Relaxed structures from a DFT study of these cases:
- bis(ethylcyclopentadienyl)ruthenium adsorbed on a full inhibitor layer of diethyl disulfide (bound by Et2S2 → 2 C2H5S*; 2.5 per nm²) on bare Ru(0001)
- the reaction Ru(EtCp)2 → C14H17Ru* + H* (by C-H scission; Ru(EtCp)2 = bis(ethylcyclopentadienyl)ruthenium) at a full inhibitor layer of diethyl disulfide (bound by Et2S2 → 2 C2H5S*; 2.5 per nm²) on bare Ru(0001)
- the reaction [C2H5S]* + Ru(EtCp)2 → EtCp* + [C2H5S]Ru(EtCp) (Ru(EtCp)2 = bis(ethylcyclopentadienyl)ruthenium) at a full inhibitor layer of diethyl disulfide (bound by Et2S2 → 2 C2H5S*; 2.5 per nm²) on bare Ru(0001)
- bis(ethylcyclopentadienyl)ruthenium adsorbed on a full inhibitor layer of diethyl disulfide (bound by Et2S2 → 2 C2H5S*; 2.5 per nm²), less one molecule per cell, on bare Ru(0001)
- the reaction Ru(EtCp)2 → C14H17Ru* + H* (by C-H scission; Ru(EtCp)2 = bis(ethylcyclopentadienyl)ruthenium) at a full inhibitor layer of diethyl disulfide (bound by Et2S2 → 2 C2H5S*; 2.5 per nm²), less one molecule per cell, on bare Ru(0001)

They can include metastable forms and reference structures, such as a clean host or a free molecule. Learned potentials proposed many of the starting structures, and made any amorphous part.

A slab (C30H58Ru101S8), relaxed in r2SCAN+rVV10 with the first 50 atoms held:
197
Lattice="13.485 0 0 -6.7425 11.6784 0 0 0 30" pbc="T T F"
Ru 0 1.557 6
Ru 2.697 1.557 6
Ru 5.394 1.557 6
Ru 8.091 1.557 6
Ru 10.788 1.557 6
Ru -1.349 3.893 6
Ru 1.348 3.893 6
Ru 4.045 3.893 6
Ru 6.742 3.893 6
Ru 9.439 3.893 6
Ru -2.697 6.229 6
Ru 0 6.229 6
Ru 2.697 6.229 6
Ru 5.394 6.229 6
Ru 8.091 6.229 6
Ru -4.046 8.564 6
Ru -1.349 8.564 6
Ru 1.348 8.564 6
Ru 4.045 8.564 6
Ru 6.742 8.564 6
Ru -5.394 10.9 6
Ru -2.697 10.9 6
Ru 0 10.9 6
Ru 2.697 10.9 6
Ru 5.394 10.9 6
Ru 1.348 0.779 8.126
Ru 4.045 0.779 8.126
Ru 6.742 0.779 8.126
Ru 9.439 0.779 8.126
Ru 12.136 0.779 8.126
Ru 0 3.114 8.126
Ru 2.697 3.114 8.126
Ru 5.394 3.114 8.126
Ru 8.091 3.114 8.126
Ru 10.788 3.114 8.126
Ru -1.349 5.45 8.126
Ru 1.348 5.45 8.126
Ru 4.045 5.45 8.126
Ru 6.742 5.45 8.126
Ru 9.439 5.45 8.126
Ru -2.697 7.786 8.126
Ru 0 7.786 8.126
Ru 2.697 7.786 8.126
Ru 5.394 7.786 8.126
Ru 8.091 7.786 8.126
Ru -4.046 10.121 8.126
Ru -1.349 10.121 8.126
Ru 1.348 10.121 8.126
Ru 4.045 10.121 8.126
Ru 6.742 10.121 8.126
Ru 2.703 1.562 10.242
Ru 10.797 1.556 10.228
Ru -1.34 3.895 10.249
Ru 1.353 3.891 10.234
Ru 6.747 3.89 10.244
Ru 9.444 3.895 10.221
Ru -2.697 6.232 10.232
Ru 2.694 6.221 10.249
Ru 5.4 6.224 10.236
Ru 8.094 6.215 10.228
Ru -4.035 8.565 10.242
Ru -1.357 8.562 10.243
Ru 1.355 8.57 10.249
Ru 6.737 8.57 10.239
Ru -2.695 10.901 10.233
Ru -0.001 10.891 10.23
Ru 0.004 1.556 10.265
Ru 5.394 1.559 10.255
Ru 8.095 1.556 10.259
Ru 4.039 3.887 10.258
Ru 0.003 6.219 10.256
Ru 4.039 8.581 10.265
Ru -5.389 10.914 10.257
Ru 2.706 10.893 10.261
Ru 5.379 10.899 10.265
Ru 1.335 0.795 12.334
Ru 4.034 0.787 12.314
Ru 6.736 0.77 12.303
Ru 9.448 0.812 12.336
Ru 12.17 0.785 12.328
Ru 2.696 3.138 12.334
Ru 5.441 3.098 12.335
Ru 8.073 3.127 12.32
Ru 10.789 3.127 12.289
Ru 0.012 3.154 12.28
Ru -1.348 5.411 12.335
Ru 4.049 5.435 12.311
Ru 1.348 5.466 12.328
Ru 6.758 5.469 12.308
Ru 9.461 5.454 12.287
Ru -2.69 7.779 12.331
Ru 0.01 7.751 12.301
Ru 2.695 7.776 12.309
Ru 5.387 7.794 12.291
Ru 8.102 7.796 12.289
Ru -4.032 10.096 12.314
Ru -1.376 10.104 12.294
Ru 1.316 10.098 12.335
Ru 6.754 10.135 12.311
Ru 4.116 10.078 12.439
H 2.692 10.851 13.233
S 10.817 1.644 14
S 5.384 6.247 14.01
S -5.365 9.308 14.039
S -0.084 10.783 14.023
S 2.774 1.617 14.062
S -2.757 6.207 14.098
S 1.24 6.996 14.139
S 6.831 3.269 14.299
C 4.51 9.962 14.615
H 5.027 9.012 14.769
H 5.226 10.758 14.84
H 2.549 9.331 15.197
H 7.894 1.35 15.324
H -0.124 5.443 15.313
H -1.545 3.854 15.45
H -1.935 8.955 15.431
H 6.136 1.282 15.462
H 9.53 4.686 15.499
H 8.77 6.276 15.452
H 2.833 11.021 15.511
C 7.003 1.933 15.567
H 4.175 2.718 15.614
C 9.719 5.756 15.603
C 0.778 5.972 15.619
C 3.313 10.036 15.554
H -0.461 2.49 15.687
H 1.592 5.257 15.715
C 3.387 1.979 15.777
C 10.933 1.992 15.798
C 5.551 6.061 15.835
C -0.23 10.207 15.772
C -5.152 9.193 15.861
H 0.469 9.373 15.851
H -2.351 10.608 15.862
C -1.396 2.941 16.029
H 6.242 5.225 15.963
H -4.141 8.81 16.008
H 3.842 1.055 16.143
H 9.968 2.423 16.08
H 3.753 4.916 16.052
C -1.653 9.795 16.071
H -4.706 11.281 16.053
H 1.77 3.325 16.243
H 6.019 6.981 16.185
H 7.622 8.439 16.207
H 11.052 1.026 16.295
H 3.532 6.656 16.293
H 7.09 10.878 16.378
H 0.121 11.029 16.4
C 4.205 5.816 16.473
C -5.365 10.542 16.509
C 2.289 2.476 16.689
H -0.282 7.454 16.775
H 1.552 1.696 16.882
C -3.088 6.116 16.907
C 0.58 6.793 16.873
C 7.074 2.548 16.952
H 7.909 3.25 17.038
H -2.14 5.59 17.021
H -2.888 7.186 16.972
H 5.671 8.875 16.959
C 3.585 9.647 16.986
H -1.299 3.196 17.088
H 1.459 7.397 17.107
H -1.755 9.504 17.123
H 6.158 3.095 17.191
C 4.745 8.989 17.498
H 2.708 2.794 17.649
H 4.309 5.69 17.555
H -5.151 10.49 17.581
H 12.87 1.058 17.744
H 7.208 1.768 17.707
H 9.754 5.842 17.75
H 0.397 6.127 17.722
C 2.613 9.626 18.041
H 1.618 10.042 17.977
H 10.384 1.812 18.497
C 12.363 0.769 18.651
C 4.476 8.51 18.819
Ru 4.368 10.663 18.845
C 11.049 1.168 19.053
C 3.144 8.906 19.156
H 5.157 7.959 19.451
H 8.082 0.242 19.652
H -6.359 11.131 19.658
C 6.153 11.598 19.666
H 8.356 1.978 19.809
H 2.634 8.703 20.087
C 10.759 0.565 20.318
C 8.27 1.044 20.368
C 5.164 11.47 20.688
H 7.406 1.134 21.028
C 9.538 0.76 21.162
H 5.256 10.883 21.591
H 2.656 11.548 21.782
H 9.723 1.589 21.857

A slab (C16H40Ru100S8), relaxed in r2SCAN+rVV10 with the first 50 atoms held:
164
Lattice="13.485 0 0 -6.7425 11.6784 0 0 0 25" pbc="T T F"
Ru 0 1.557 6
Ru 2.697 1.557 6
Ru 5.394 1.557 6
Ru 8.091 1.557 6
Ru 10.788 1.557 6
Ru -1.349 3.893 6
Ru 1.348 3.893 6
Ru 4.045 3.893 6
Ru 6.742 3.893 6
Ru 9.439 3.893 6
Ru -2.697 6.229 6
Ru 0 6.229 6
Ru 2.697 6.229 6
Ru 5.394 6.229 6
Ru 8.091 6.229 6
Ru -4.046 8.564 6
Ru -1.349 8.564 6
Ru 1.348 8.564 6
Ru 4.045 8.564 6
Ru 6.742 8.564 6
Ru -5.394 10.9 6
Ru -2.697 10.9 6
Ru 0 10.9 6
Ru 2.697 10.9 6
Ru 5.394 10.9 6
Ru 1.348 0.779 8.126
Ru 4.045 0.779 8.126
Ru 6.742 0.779 8.126
Ru 9.439 0.779 8.126
Ru 12.136 0.779 8.126
Ru 0 3.114 8.126
Ru 2.697 3.114 8.126
Ru 5.394 3.114 8.126
Ru 8.091 3.114 8.126
Ru 10.788 3.114 8.126
Ru -1.349 5.45 8.126
Ru 1.348 5.45 8.126
Ru 4.045 5.45 8.126
Ru 6.742 5.45 8.126
Ru 9.439 5.45 8.126
Ru -2.697 7.786 8.126
Ru 0 7.786 8.126
Ru 2.697 7.786 8.126
Ru 5.394 7.786 8.126
Ru 8.091 7.786 8.126
Ru -4.046 10.121 8.126
Ru -1.349 10.121 8.126
Ru 1.348 10.121 8.126
Ru 4.045 10.121 8.126
Ru 6.742 10.121 8.126
Ru 2.703 1.561 10.244
Ru 10.798 1.561 10.235
Ru 1.353 3.891 10.231
Ru 6.745 3.889 10.245
Ru 9.449 3.892 10.229
Ru -2.696 6.231 10.233
Ru 2.695 6.222 10.248
Ru 5.396 6.229 10.233
Ru 8.091 6.218 10.232
Ru -4.035 8.563 10.246
Ru 6.739 8.573 10.249
Ru -2.691 10.903 10.236
Ru 0 10.889 10.23
Ru 2.705 10.896 10.246
Ru 0.003 1.552 10.268
Ru 5.395 1.558 10.259
Ru 8.093 1.558 10.258
Ru -1.344 3.89 10.258
Ru 4.038 3.89 10.262
Ru 0.004 6.218 10.259
Ru -1.355 8.567 10.252
Ru 1.351 8.569 10.253
Ru 4.041 8.576 10.253
Ru -5.394 10.911 10.26
Ru 5.389 10.901 10.251
Ru 1.332 0.796 12.336
Ru 4.035 0.789 12.318
Ru 6.745 0.765 12.308
Ru 9.44 0.77 12.307
Ru 12.164 0.763 12.339
Ru 2.696 3.137 12.334
Ru 5.44 3.1 12.339
Ru 8.07 3.134 12.322
Ru 10.787 3.111 12.32
Ru 0.012 3.151 12.282
Ru -1.346 5.406 12.342
Ru 4.045 5.444 12.317
Ru 1.348 5.459 12.332
Ru 6.755 5.479 12.307
Ru 9.458 5.451 12.29
Ru -2.687 7.783 12.338
Ru 0.009 7.753 12.307
Ru 2.701 7.802 12.32
Ru 5.374 7.833 12.314
Ru 8.103 7.797 12.297
Ru -4.028 10.097 12.313
Ru -1.369 10.101 12.314
Ru 1.39 10.112 12.313
Ru 4.041 10.091 12.29
Ru 6.733 10.133 12.345
S 10.792 1.546 14.006
S 5.384 6.297 14
S -5.367 9.318 14.041
S 0.008 10.782 14.003
S 2.784 1.627 14.07
S -2.747 6.189 14.092
S 1.241 6.978 14.137
S 6.822 3.317 14.302
H 7.914 1.414 15.318
H -0.138 5.459 15.343
H 6.158 1.315 15.465
H 9.62 4.62 15.5
H 8.826 6.197 15.51
H -1.833 9.018 15.494
C 7.015 1.98 15.568
H -0.355 2.142 15.619
H 4.211 2.775 15.561
H -1.364 3.582 15.621
C 9.789 5.693 15.618
C 0.766 5.994 15.639
C 11.029 1.741 15.823
C 3.438 2.03 15.761
H 1.576 5.278 15.759
C 5.545 6.271 15.836
H 0.601 9.407 15.831
C -0.093 10.247 15.767
C -5.161 9.253 15.868
H -2.204 10.681 15.924
H 6.307 5.516 16.042
H -4.16 8.85 16.031
H -4.613 11.32 16.041
H 3.914 1.119 16.133
C -1.237 2.597 16.076
H 3.848 4.99 16.143
H 5.915 7.261 16.105
C -1.513 9.858 16.117
H 11.129 0.729 16.22
H 10.108 2.188 16.205
H 1.803 3.35 16.236
H 3.477 6.714 16.222
H 7.588 8.537 16.238
H -6.334 11.021 16.253
H 0.287 11.074 16.369
C 4.218 5.958 16.486
C -5.338 10.629 16.47
C 2.359 2.532 16.694
H -0.289 7.511 16.751
H 1.648 1.744 16.941
C 7.083 2.605 16.949
C -2.981 6.045 16.903
C 0.564 6.844 16.873
H 7.917 3.307 17.027
H -2.031 5.515 16.986
H -2.777 7.115 16.966
H -1.061 2.72 17.149
H 1.446 7.447 17.097
H 6.166 3.154 17.179
H -1.586 9.578 17.174
H 2.805 2.896 17.625
H 4.318 5.929 17.575
H -5.197 10.596 17.554
H 7.215 1.834 17.715
H 0.367 6.201 17.736
H 9.887 5.769 17.763

A slab (C26H48Ru101S6), relaxed in r2SCAN+rVV10 with the first 50 atoms held:
181
Lattice="13.485 0 0 -6.7425 11.6784 0 0 0 27.5" pbc="T T F"
Ru 0 1.557 6
Ru 2.697 1.557 6
Ru 5.394 1.557 6
Ru 8.091 1.557 6
Ru 10.788 1.557 6
Ru -1.349 3.893 6
Ru 1.348 3.893 6
Ru 4.045 3.893 6
Ru 6.742 3.893 6
Ru 9.439 3.893 6
Ru -2.697 6.229 6
Ru 0 6.229 6
Ru 2.697 6.229 6
Ru 5.394 6.229 6
Ru 8.091 6.229 6
Ru -4.046 8.564 6
Ru -1.349 8.564 6
Ru 1.348 8.564 6
Ru 4.045 8.564 6
Ru 6.742 8.564 6
Ru -5.394 10.9 6
Ru -2.697 10.9 6
Ru 0 10.9 6
Ru 2.697 10.9 6
Ru 5.394 10.9 6
Ru 1.348 0.779 8.126
Ru 4.045 0.779 8.126
Ru 6.742 0.779 8.126
Ru 9.439 0.779 8.126
Ru 12.136 0.779 8.126
Ru 0 3.114 8.126
Ru 2.697 3.114 8.126
Ru 5.394 3.114 8.126
Ru 8.091 3.114 8.126
Ru 10.788 3.114 8.126
Ru -1.349 5.45 8.126
Ru 1.348 5.45 8.126
Ru 4.045 5.45 8.126
Ru 6.742 5.45 8.126
Ru 9.439 5.45 8.126
Ru -2.697 7.786 8.126
Ru 0 7.786 8.126
Ru 2.697 7.786 8.126
Ru 5.394 7.786 8.126
Ru 8.091 7.786 8.126
Ru -4.046 10.121 8.126
Ru -1.349 10.121 8.126
Ru 1.348 10.121 8.126
Ru 4.045 10.121 8.126
Ru 6.742 10.121 8.126
Ru 2.699 1.556 10.226
Ru 5.393 1.552 10.244
Ru 10.798 1.554 10.233
Ru -1.345 3.895 10.248
Ru 1.351 3.884 10.235
Ru 4.036 3.896 10.245
Ru 6.745 3.894 10.224
Ru 9.436 3.896 10.248
Ru -2.691 6.236 10.227
Ru 0.002 10.891 10.23
Ru 0.001 1.545 10.262
Ru 8.097 1.558 10.261
Ru 0 6.219 10.254
Ru 2.695 6.233 10.253
Ru 5.391 6.24 10.253
Ru 8.087 6.238 10.272
Ru -4.052 8.561 10.257
Ru -1.355 8.572 10.269
Ru 1.363 8.572 10.254
Ru 4.054 8.565 10.255
Ru 6.739 8.566 10.257
Ru -5.396 10.897 10.257
Ru -2.698 10.894 10.261
Ru 2.709 10.895 10.26
Ru 5.406 10.894 10.26
Ru 1.323 0.757 12.331
Ru 4.037 0.79 12.314
Ru 6.743 0.763 12.313
Ru 9.453 0.778 12.326
Ru 12.172 0.761 12.339
Ru 5.39 3.113 12.303
Ru 8.086 3.115 12.32
Ru 10.796 3.107 12.298
Ru 0.005 3.156 12.274
Ru 2.703 3.152 12.328
Ru -1.334 5.418 12.335
Ru 1.349 5.449 12.324
Ru 9.45 5.447 12.31
Ru 4.037 5.458 12.286
Ru 6.727 5.473 12.323
Ru -2.7 7.812 12.332
Ru 0.012 7.766 12.307
Ru 5.39 7.784 12.298
Ru 8.053 7.804 12.32
Ru -4.023 10.094 12.286
Ru 1.389 10.126 12.33
Ru 4.047 10.078 12.29
Ru 6.732 10.139 12.309
Ru 2.741 7.774 12.364
Ru -1.385 10.114 12.35
S 2.698 1.581 14.006
S 10.885 1.621 14.038
S 6.703 3.89 14.004
S -2.675 6.247 14.024
S 0.037 10.898 14.017
S 1.368 6.963 14.076
H -4.273 9.382 14.713
H 4.108 10.118 14.704
H 8.215 6.853 14.793
C 7.653 7.767 14.922
C 8.174 9.108 14.867
H -0.708 3.612 15.094
C 7.088 10.005 15.14
H 2.456 4.426 15.195
C 6.255 7.853 15.244
H -6.335 11.083 15.161
H 5.587 7.01 15.339
H 0.001 2.027 15.393
C 5.904 9.235 15.388
H -0.869 7.879 15.551
H -2.691 11.337 15.612
H 8.17 1.219 15.689
H 3.424 7.99 15.687
C 4.559 9.804 15.669
H 2.404 11.445 15.686
C 3.125 1.591 15.804
C 11.362 2.127 15.759
C -0.741 2.742 15.761
C 6.587 3.715 15.838
H 3.503 5.729 15.754
C 1.395 6.207 15.771
C 0.289 11.072 15.841
H 4.013 2.225 15.859
C 2.543 5.234 15.926
H 0.427 5.711 15.864
C -2.493 6.487 15.861
H -2.408 8.643 15.929
H 6.456 2.643 16.008
H 8.723 3.867 16.03
C 8.262 0.224 16.129
H 10.593 2.831 16.082
H 5.674 4.236 16.138
H -1.951 5.607 16.215
C -1.771 7.786 16.159
H 0.367 10.051 16.226
H 4.679 10.725 16.249
H -0.622 11.528 16.231
C 3.377 0.182 16.296
H 2.302 2.083 16.328
H -3.504 6.474 16.277
H 11.302 1.229 16.377
H 7.856 5.353 16.436
C 3.614 8.834 16.35
H -4.29 11.286 16.357
C 7.826 4.265 16.51
H 1.445 7.036 16.48
H 2.654 9.307 16.561
H -0.459 3.057 16.772
H 2.548 4.813 16.937
Ru 7.4 8.705 16.899
H 8.415 0.322 17.209
H -1.489 7.833 17.216
H 3.831 0.2 17.292
H 4.037 8.46 17.286
H -0.112 0.261 17.408
H 7.845 3.99 17.569
H -3.59 8.049 18.31
C 13.24 0.369 18.487
C -4.618 8.322 18.485
H 7.819 6.345 18.594
C 7.769 7.422 18.631
C -5.118 9.65 18.624
H -4.528 10.55 18.568
H 12.515 1.165 18.667
H 5.036 10.478 18.731
C 6.954 9.586 18.85
H 0.71 0.692 18.908
C 6.594 8.201 18.857
H 5.598 7.814 19.012
C 6.032 10.736 19.106
H 5.923 10.865 20.191

A slab (C12H30Ru100S6), relaxed in r2SCAN+rVV10 with the first 50 atoms held:
148
Lattice="13.485 0 0 -6.7425 11.6784 0 0 0 25" pbc="T T F"
Ru 0 1.557 6
Ru 2.697 1.557 6
Ru 5.394 1.557 6
Ru 8.091 1.557 6
Ru 10.788 1.557 6
Ru -1.349 3.893 6
Ru 1.348 3.893 6
Ru 4.045 3.893 6
Ru 6.742 3.893 6
Ru 9.439 3.893 6
Ru -2.697 6.229 6
Ru 0 6.229 6
Ru 2.697 6.229 6
Ru 5.394 6.229 6
Ru 8.091 6.229 6
Ru -4.046 8.564 6
Ru -1.349 8.564 6
Ru 1.348 8.564 6
Ru 4.045 8.564 6
Ru 6.742 8.564 6
Ru -5.394 10.9 6
Ru -2.697 10.9 6
Ru 0 10.9 6
Ru 2.697 10.9 6
Ru 5.394 10.9 6
Ru 1.348 0.779 8.126
Ru 4.045 0.779 8.126
Ru 6.742 0.779 8.126
Ru 9.439 0.779 8.126
Ru 12.136 0.779 8.126
Ru 0 3.114 8.126
Ru 2.697 3.114 8.126
Ru 5.394 3.114 8.126
Ru 8.091 3.114 8.126
Ru 10.788 3.114 8.126
Ru -1.349 5.45 8.126
Ru 1.348 5.45 8.126
Ru 4.045 5.45 8.126
Ru 6.742 5.45 8.126
Ru 9.439 5.45 8.126
Ru -2.697 7.786 8.126
Ru 0 7.786 8.126
Ru 2.697 7.786 8.126
Ru 5.394 7.786 8.126
Ru 8.091 7.786 8.126
Ru -4.046 10.121 8.126
Ru -1.349 10.121 8.126
Ru 1.348 10.121 8.126
Ru 4.045 10.121 8.126
Ru 6.742 10.121 8.126
Ru 2.697 1.555 10.228
Ru 5.394 1.554 10.241
Ru 10.797 1.554 10.233
Ru 1.352 3.885 10.243
Ru 6.743 3.896 10.222
Ru 9.437 3.896 10.25
Ru -2.693 6.237 10.231
Ru 4.057 8.572 10.239
Ru -2.699 10.899 10.25
Ru 0.001 10.893 10.23
Ru 5.402 10.897 10.248
Ru 0.001 1.545 10.261
Ru 8.094 1.558 10.257
Ru -1.345 3.896 10.253
Ru 4.037 3.897 10.255
Ru -0.001 6.217 10.261
Ru 2.694 6.236 10.254
Ru 5.393 6.239 10.255
Ru 8.086 6.236 10.256
Ru -4.051 8.564 10.251
Ru -1.355 8.567 10.272
Ru 1.364 8.572 10.254
Ru 6.741 8.564 10.259
Ru -5.396 10.898 10.257
Ru 2.707 10.894 10.257
Ru 1.315 0.743 12.344
Ru 12.178 0.747 12.341
Ru 4.037 0.785 12.309
Ru 6.738 0.764 12.311
Ru 9.447 0.774 12.321
Ru 5.389 3.112 12.304
Ru 8.087 3.12 12.316
Ru 10.797 3.11 12.306
Ru 0.005 3.156 12.279
Ru 2.702 3.154 12.335
Ru -1.331 5.418 12.339
Ru 1.353 5.445 12.34
Ru 4.042 5.466 12.291
Ru 6.736 5.502 12.348
Ru 9.442 5.457 12.315
Ru -2.715 7.828 12.343
Ru 0.013 7.778 12.308
Ru 5.414 7.798 12.301
Ru 8.043 7.822 12.3
Ru -4.051 10.072 12.295
Ru -1.393 10.114 12.342
Ru 1.391 10.126 12.33
Ru 4.058 10.068 12.291
Ru 6.748 10.117 12.305
Ru 2.731 7.789 12.351
S 2.688 1.549 14
S 10.847 1.583 14.011
S 6.709 3.898 13.993
S -2.695 6.257 14.014
S 0.011 10.889 14.005
S 1.452 6.965 14.079
H 3.209 4.831 15.2
H 4.098 6.359 15.313
H -0.131 2.065 15.444
H -0.991 3.602 15.368
H -2.078 8.677 15.548
H -3.045 10.929 15.464
H 8.265 1.042 15.702
C 2.929 1.234 15.803
C 11.237 1.897 15.79
C 6.665 3.906 15.833
C 3.307 5.759 15.773
C 1.997 6.516 15.789
C -2.697 6.639 15.824
H -0.746 7.569 15.848
H -4.775 10.981 15.789
C 0.156 11.062 15.836
C -0.937 2.646 15.899
H 2.308 11.154 15.852
H 3.882 1.71 16.046
H 8.742 4.448 16.016
H 7.627 5.814 16.036
H 6.768 2.86 16.132
H 5.67 4.261 16.104
H -3.737 6.868 16.061
C -1.776 7.801 16.126
C -3.815 11.421 16.065
H -0.724 11.63 16.148
C 8.199 0.069 16.193
H 10.391 2.465 16.185
H 1.181 5.921 16.206
H 0.088 10.049 16.238
H 11.271 0.917 16.27
H 2.124 1.758 16.323
H -2.405 5.717 16.333
H 2.071 7.461 16.331
C 7.768 4.787 16.377
H 3.607 5.513 16.797
H -0.694 2.834 16.949
H -3.624 11.218 17.123
H -1.811 8.044 17.192
H 8.273 0.208 17.276
H 7.771 4.773 17.469

A slab (C26H48Ru101S6), relaxed in r2SCAN+rVV10 with the first 50 atoms held:
181
Lattice="13.485 0 0 -6.7425 11.6784 0 0 0 27.5" pbc="T T F"
Ru 0 1.557 6
Ru 2.697 1.557 6
Ru 5.394 1.557 6
Ru 8.091 1.557 6
Ru 10.788 1.557 6
Ru -1.349 3.893 6
Ru 1.348 3.893 6
Ru 4.045 3.893 6
Ru 6.742 3.893 6
Ru 9.439 3.893 6
Ru -2.697 6.229 6
Ru 0 6.229 6
Ru 2.697 6.229 6
Ru 5.394 6.229 6
Ru 8.091 6.229 6
Ru -4.046 8.564 6
Ru -1.349 8.564 6
Ru 1.348 8.564 6
Ru 4.045 8.564 6
Ru 6.742 8.564 6
Ru -5.394 10.9 6
Ru -2.697 10.9 6
Ru 0 10.9 6
Ru 2.697 10.9 6
Ru 5.394 10.9 6
Ru 1.348 0.779 8.126
Ru 4.045 0.779 8.126
Ru 6.742 0.779 8.126
Ru 9.439 0.779 8.126
Ru 12.136 0.779 8.126
Ru 0 3.114 8.126
Ru 2.697 3.114 8.126
Ru 5.394 3.114 8.126
Ru 8.091 3.114 8.126
Ru 10.788 3.114 8.126
Ru -1.349 5.45 8.126
Ru 1.348 5.45 8.126
Ru 4.045 5.45 8.126
Ru 6.742 5.45 8.126
Ru 9.439 5.45 8.126
Ru -2.697 7.786 8.126
Ru 0 7.786 8.126
Ru 2.697 7.786 8.126
Ru 5.394 7.786 8.126
Ru 8.091 7.786 8.126
Ru -4.046 10.121 8.126
Ru -1.349 10.121 8.126
Ru 1.348 10.121 8.126
Ru 4.045 10.121 8.126
Ru 6.742 10.121 8.126
Ru 2.699 1.558 10.229
Ru 10.796 1.554 10.229
Ru -1.342 3.892 10.24
Ru 1.35 3.889 10.236
Ru 4.04 3.898 10.249
Ru 6.745 3.89 10.212
Ru 9.436 3.897 10.234
Ru -2.698 6.235 10.227
Ru 4.05 8.574 10.227
Ru -0.003 10.891 10.229
Ru 2.709 10.896 10.246
Ru 0.003 1.548 10.267
Ru 8.095 1.55 10.255
Ru 5.391 1.552 10.26
Ru 0.007 6.22 10.25
Ru 2.691 6.234 10.252
Ru 5.393 6.248 10.253
Ru 8.082 6.24 10.261
Ru -4.059 8.553 10.264
Ru -1.352 8.567 10.278
Ru 1.362 8.572 10.251
Ru 6.742 8.56 10.263
Ru -5.396 10.894 10.265
Ru -2.699 10.898 10.257
Ru 5.408 10.901 10.26
Ru 1.321 0.759 12.338
Ru 4.037 0.791 12.324
Ru 6.745 0.764 12.321
Ru 9.446 0.776 12.321
Ru 12.162 0.769 12.335
Ru 5.388 3.115 12.312
Ru 8.094 3.117 12.295
Ru 10.79 3.115 12.293
Ru 0.005 3.158 12.275
Ru 2.701 3.151 12.324
Ru -1.323 5.411 12.313
Ru 9.465 5.45 12.305
Ru 1.356 5.451 12.34
Ru 4.028 5.459 12.289
Ru -2.699 7.806 12.334
Ru 0.014 7.782 12.303
Ru 2.722 7.782 12.346
Ru 5.353 7.812 12.302
Ru -4.029 10.101 12.291
Ru -1.382 10.113 12.343
Ru 1.383 10.125 12.312
Ru 4.042 10.072 12.273
Ru 6.737 10.136 12.318
Ru 6.726 5.446 12.353
Ru 8.074 7.867 12.453
H 6.686 6.971 13.276
S 2.706 1.613 14.015
S 10.829 1.624 14.024
S 6.778 3.848 14.005
S -2.65 6.173 13.999
S 0.028 10.829 14.021
S 1.528 6.922 14.135
C 8.229 8.187 14.526
H 4.644 9.896 14.701
H 13.246 0.16 14.841
H 3.883 5.178 14.844
H -3.787 9.866 14.82
H -0.95 3.707 15.161
H 4.363 6.851 15.209
H 6.942 6.541 15.342
C -4.386 9.071 15.257
C 7.657 7.327 15.537
H 2.295 9.623 15.497
H -0.17 2.192 15.596
C 3.771 6.003 15.564
C 5.193 10.191 15.589
H 7.98 1.805 15.686
C 2.315 6.369 15.728
C 6.176 11.225 15.667
C 3.124 1.867 15.798
C 11.165 2.143 15.771
H 3.919 2.617 15.774
C 7.099 3.765 15.817
C -2.618 5.944 15.821
C 0.316 10.401 15.8
H 4.368 0.117 15.866
C -0.989 2.863 15.857
H -0.149 9.42 15.917
H 2.269 11.333 15.898
H 10.32 2.781 16.039
H 8.029 4.322 15.959
H -2.549 4.868 15.973
H 6.265 1.795 16.077
H 1.714 5.521 16.063
H -0.515 6.363 16.062
Ru 7.127 9.337 16.15
C 1.794 10.374 16.112
H -3.587 6.3 16.158
H -1.571 7.768 16.248
H 2.236 2.302 16.263
C 7.205 2.321 16.257
H 6.286 4.302 16.312
C 3.556 0.568 16.442
H 11.143 1.236 16.376
H 2.176 7.202 16.423
H -0.233 11.133 16.395
H 4.184 5.666 16.523
C -1.475 6.701 16.456
H -4.012 11.533 16.474
C -4.355 8.704 16.642
C 8.229 7.603 16.824
H -0.824 3.233 16.875
C 5.072 9.598 16.88
C 6.643 11.281 17.012
H 4.41 8.785 17.14
H 1.955 10.137 17.169
H 7.444 2.26 17.322
H 0.628 0.297 17.409
H -3.749 9.165 17.409
H 3.905 0.745 17.464
H -1.483 6.557 17.541
C 5.962 10.277 17.775
H 8.506 5.787 17.888
C 8.039 6.769 18.055
H 6.972 6.562 18.188
H -3.768 7.464 19.234
C 8.631 7.378 19.318
H 5.802 7.971 19.318
C 6.044 10.124 19.262
H 8.233 8.377 19.495
H 4.314 8.867 19.609
H 7.091 10.175 19.574
H 5.559 10.996 19.719
C 5.389 8.859 19.797
H 8.412 6.764 20.192
H 5.538 8.764 20.874
